Relaxed crystal structures

Fe3Ni4Al8 (Pm-3m), relaxed in r2SCAN:
{"group": "Pm-3m", "cell": {"a": 5.72}, "sites": [["Fe", "3c", 0, 0.5, 0.5], ["Ni", "1b", 0.5, 0.5, 0.5], ["Ni", "3d", 0.5, 0, 0], ["Al", "8g", 0.2494, 0.2494, 0.2494]]}

FeIrAl2 (I4/mmm), relaxed in r2SCAN:
{"group": "I4/mmm", "cell": {"a": 4.043, "c": 6.395}, "sites": [["Fe", "2a", 0, 0, 0], ["Ir", "2b", 0, 0, 0.5], ["Al", "4d", 0, 0.5, 0.25]]}

Fe4Ni5Al10 (I4/m), relaxed in r2SCAN:
{"group": "I4/m", "cell": {"a": 9.023, "c": 5.733}, "sites": [["Fe", "8h", 0.2043, 0.3981, 0], ["Ni", "2b", 0, 0, 0.5], ["Ni", "8h", 0.3043, 0.1026, 0], ["Al", "16i", 0.0976, 0.1981, 0.2436], ["Al", "4d", 0, 0.5, 0.25]]}

Fe6Ni7Al14 (R-3), relaxed in r2SCAN:
{"group": "R-3", "cell": {"a": 10.7, "c": 9.899}, "sites": [["Fe", "18f", 0.4289, 0.144, 0.0035], ["Ni", "3b", 0, 0, 0.5], ["Ni", "18f", 0.4262, 0.1401, 0.5021], ["Al", "6c", 0, 0, 0.244], ["Al", "18f", 0.4323, 0.1448, 0.2527], ["Al", "18f", 0.4284, 0.1432, 0.7512]]}

Fe4Ni5Al10 (I4/m), relaxed in PBEsol:
{"group": "I4/m", "cell": {"a": 8.99, "c": 5.633}, "sites": [["Fe", "8h", 0.2035, 0.3967, 0], ["Ni", "2b", 0, 0, 0.5], ["Ni", "8h", 0.3055, 0.1032, 0], ["Al", "16i", 0.0968, 0.1977, 0.2447], ["Al", "4d", 0, 0.5, 0.25]]}

Fe4Ni5Al10 (R-3m), relaxed in r2SCAN:
{"group": "R-3m", "cell": {"a": 4.034, "c": 49.119}, "sites": [["Fe", "6c", 0, 0, 0.0988], ["Fe", "6c", 0, 0, 0.1996], ["Ni", "6c", 0, 0, 0.2989], ["Ni", "6c", 0, 0, 0.3985], ["Ni", "3b", 0, 0, 0.5], ["Al", "6c", 0, 0, 0.0486], ["Al", "6c", 0, 0, 0.1492], ["Al", "6c", 0, 0, 0.2492], ["Al", "6c", 0, 0, 0.3483], ["Al", "6c", 0, 0, 0.4495]]}

FeNiAl2 (R-3m), relaxed in r2SCAN:
{"group": "R-3m", "cell": {"a": 4.058, "c": 19.87}, "sites": [["Fe", "6c", 0, 0, 0.123], ["Ni", "6c", 0, 0, 0.3742], ["Al", "3a", 0, 0, 0], ["Al", "3b", 0, 0, 0.5], ["Al", "6c", 0, 0, 0.248]]}

Fe4Ni5Al10 (P4/m), relaxed in r2SCAN:
{"group": "P4/m", "cell": {"a": 9.059, "c": 2.859}, "sites": [["Fe", "4j", 0.2001, 0.3984, 0], ["Ni", "1c", 0.5, 0.5, 0], ["Ni", "4j", 0.2975, 0.0988, 0], ["Al", "4k", 0.0997, 0.1989, 0.5], ["Al", "4k", 0.4008, 0.2989, 0.5], ["Al", "2f", 0, 0.5, 0.5]]}
